Relaxed crystal structures

Be2AlCN (P63/mmc), relaxed in r2SCAN:
{"group": "P6_3/mmc", "cell": {"a": 3.178, "c": 9.277}, "sites": [["Be", "4f", "1/3", "2/3", 0.0623], ["Al", "2b", 0, 0, 0.25], ["C", "2a", 0, 0, 0], ["N", "2c", "1/3", "2/3", 0.25]]}

Mg3PN (Pnma), relaxed in r2SCAN:
{"group": "Pnma", "cell": {"a": 5.885, "b": 8.313, "c": 5.893}, "sites": [["N", "4b", 0, 0, 0.5], ["P", "4c", 0.0202, 0.25, 0.9976], ["Mg", "4c", 0.4878, 0.25, 0.057], ["Mg", "8d", 0.2819, 0.0297, 0.7183]]}

Ca3PN (Pnma), relaxed in r2SCAN:
{"group": "Pnma", "cell": {"a": 6.701, "b": 9.404, "c": 6.616}, "sites": [["N", "4b", 0, 0, 0.5], ["P", "4c", 0.0372, 0.25, 0.9929], ["Ca", "4c", 0.4817, 0.25, 0.0653], ["Ca", "8d", 0.2911, 0.0345, 0.7087]]}

Mg6SbPN2 (Fm-3m), relaxed in r2SCAN:
{"group": "Fm-3m", "cell": {"a": 8.504}, "sites": [["P", "4a", 0, 0, 0], ["Sb", "4b", 0.5, 0.5, 0.5], ["N", "8c", 0.25, 0.25, 0.25], ["Mg", "24d", 0, 0.25, 0.25]]}

Mg6SbPN2 (P4/mmm), relaxed in r2SCAN:
{"group": "P4/mmm", "cell": {"a": 4.249, "c": 8.506}, "sites": [["Sb", "1a", 0, 0, 0], ["P", "1b", 0, 0, 0.5], ["Mg", "1c", 0.5, 0.5, 0], ["Mg", "1d", 0.5, 0.5, 0.5], ["N", "2h", 0.5, 0.5, 0.2569], ["Mg", "4i", 0, 0.5, 0.261]]}

Mg9Sb2PN3 (P4/mmm), relaxed in r2SCAN:
{"group": "P4/mmm", "cell": {"a": 4.28, "c": 12.857}, "sites": [["P", "1a", 0, 0, 0], ["Sb", "2g", 0, 0, 0.3291], ["Mg", "1c", 0.5, 0.5, 0], ["Mg", "2h", 0.5, 0.5, 0.3299], ["Mg", "4i", 0, 0.5, 0.1575], ["Mg", "2e", 0, 0.5, 0.5], ["N", "2h", 0.5, 0.5, 0.1604], ["N", "1d", 0.5, 0.5, 0.5]]}

CaMg2PN (Imma), relaxed in r2SCAN:
{"group": "Imma", "cell": {"a": 5.884, "b": 9.568, "c": 5.933}, "sites": [["Ca", "4e", 0, 0.25, 0.0649], ["Mg", "8g", 0.25, 0.5483, 0.25], ["P", "4e", 0, 0.25, 0.5385], ["N", "4a", 0, 0, 0]]}

Mg11ZnP4N4 (P1), relaxed in r2SCAN:
{"group": "P1", "cell": {"a": 5.847, "b": 8.331, "c": 5.866, "alpha": 89.89, "beta": 90.95, "gamma": 90.01}, "sites": [["Zn", "1a", 0.3171, 0.0298, 0.6852], ["Mg", "1a", 0.21, 0.9835, 0.1997], ["Mg", "1a", 0.7326, 0.5325, 0.2695], ["Mg", "1a", 0.7787, 0.4823, 0.7751], ["Mg", "1a", 0.7161, 0.9691, 0.2866], ["Mg", "1a", 0.804, 0.0192, 0.7931], ["Mg", "1a", 0.28, 0.4658, 0.7223], ["Mg", "1a", 0.2269, 0.5215, 0.2235], ["Mg", "1a", 0.5024, 0.2496, 0.0438], ["Mg", "1a", 0.0323, 0.7513, 0.5546], ["Mg", "1a", 0.494, 0.7511, 0.943], ["Mg", "1a", 0.9876, 0.2498, 0.4561], ["P", "1a", 0.01, 0.2565, 1.0061], ["P", "1a", 0.4899, 0.7452, 0.4951], ["P", "1a", 0.9807, 0.7488, 0.0067], ["P", "1a", 0.5197, 0.2487, 0.4977], ["N", "1a", 0.0116, 0, 0.5036], ["N", "1a", 0.4989, 0.0002, -0.0093], ["N", "1a", 0.0045, 0.5005, 0.5024], ["N", "1a", 0.5, 0.5003, -0.0027]]}

Mg11CdP4N4 (Cm), relaxed in r2SCAN:
{"group": "Cm", "cell": {"a": 8.359, "b": 8.446, "c": 8.333, "beta": 90.42}, "sites": [["Mg", "2a", 0, 0, 0], ["Mg", "2a", 0.0548, 0, 0.4235], ["Mg", "2a", 0.5148, 0, 0.926], ["Mg", "4b", 0.0069, 0.2905, 0.2127], ["Mg", "4b", 0.0105, 0.2083, 0.7132], ["Mg", "4b", 0.2563, 0.3073, 0.4624], ["Mg", "4b", 0.2582, 0.2407, 0.9634], ["Cd", "2a", 0.4406, 0, 0.5001], ["P", "2a", 0.2461, 0, 0.7344], ["P", "2a", 0.2644, 0, 0.2013], ["P", "2a", 0.7587, 0, 0.2086], ["P", "2a", 0.7592, 0, 0.7188], ["N", "4b", 0.0082, 0.2502, 0.9632], ["N", "4b", 0.0106, 0.2396, 0.4612]]}

Mg23ZnSb4As4N8 (Amm2), relaxed in r2SCAN:
{"group": "Amm2", "cell": {"a": 8.5, "b": 12.113, "c": 12.122}, "sites": [["Mg", "2a", 0, 0, 0], ["Mg", "2a", 0, 0, 0.497], ["Mg", "2b", 0.5, 0, 0.0075], ["Mg", "4d", 0, 0.247, 0.2605], ["Mg", "4e", 0.5, 0.2465, 0.7482], ["Mg", "8f", 0.2449, 0.1271, 0.6256], ["Mg", "8f", 0.2467, 0.1255, 0.1264], ["Mg", "8f", 0.2521, 0.1249, 0.8766], ["Mg", "8f", 0.2663, 0.1225, 0.3754], ["Zn", "2b", 0.5, 0, 0.5263], ["Sb", "2a", 0, 0, 0.2542], ["Sb", "2a", 0, 0, 0.7502], ["Sb", "4e", 0.5, 0.2487, 0.002], ["As", "2b", 0.5, 0, 0.2464], ["As", "2b", 0.5, 0, 0.7536], ["As", "4d", 0, 0.2484, 0.5024], ["N", "4c", 0.248, 0, 0.0014], ["N", "4c", 0.2587, 0, 0.5024], ["N", "8f", 0.2506, 0.2497, 0.2522]]}

Mg23ZnSb4As4N8 (P4/mmm), relaxed in r2SCAN:
{"group": "P4/mmm", "cell": {"a": 8.569, "c": 8.493}, "sites": [["Mg", "1a", 0, 0, 0], ["Mg", "1b", 0, 0, 0.5], ["Mg", "1c", 0.5, 0.5, 0], ["Mg", "2e", 0, 0.5, 0.5], ["Mg", "2f", 0, 0.5, 0], ["Mg", "8s", 0.2499, 0, 0.2575], ["Mg", "8t", 0.2498, 0.5, 0.2645], ["Zn", "1d", 0.5, 0.5, 0.5], ["Sb", "4j", 0.2526, 0.2526, 0], ["As", "4k", 0.2464, 0.2464, 0.5], ["N", "2g", 0, 0, 0.252], ["N", "2h", 0.5, 0.5, 0.2661], ["N", "4i", 0, 0.5, 0.2557]]}

Mg23ZnSb4As4N8 (Pmm2), relaxed in r2SCAN:
{"group": "Pmm2", "cell": {"a": 8.492, "b": 8.558, "c": 8.58}, "sites": [["Zn", "1a", 0, 0, 0.274], ["Mg", "1a", 0, 0, 0.7447], ["Mg", "1b", 0, 0.5, 0.2457], ["Mg", "1b", 0, 0.5, 0.7563], ["Mg", "1c", 0.5, 0, 0.248], ["Mg", "1c", 0.5, 0, 0.7572], ["Mg", "1d", 0.5, 0.5, 0.2525], ["Mg", "1d", 0.5, 0.5, 0.7474], ["Mg", "2e", 0.2284, 0, 0.0021], ["Mg", "2e", 0.26, 0, 0.502], ["Mg", "2f", 0.2465, 0.5, -0.0002], ["Mg", "2f", 0.255, 0.5, 0.4997], ["Mg", "4i", 0.244, 0.25, 0.2486], ["Mg", "4i", 0.2502, 0.2499, 0.7512], ["As", "2g", 0, 0.2548, -0.004], ["As", "2h", 0.5, 0.2475, 0.4983], ["Sb", "2g", 0, 0.2519, 0.5015], ["Sb", "2h", 0.5, 0.2481, 0.0027], ["N", "2e", 0.2411, 0, 0.2509], ["N", "2e", 0.2491, 0, 0.7514], ["N", "2f", 0.2494, 0.5, 0.25], ["N", "2f", 0.2523, 0.5, 0.7494]]}
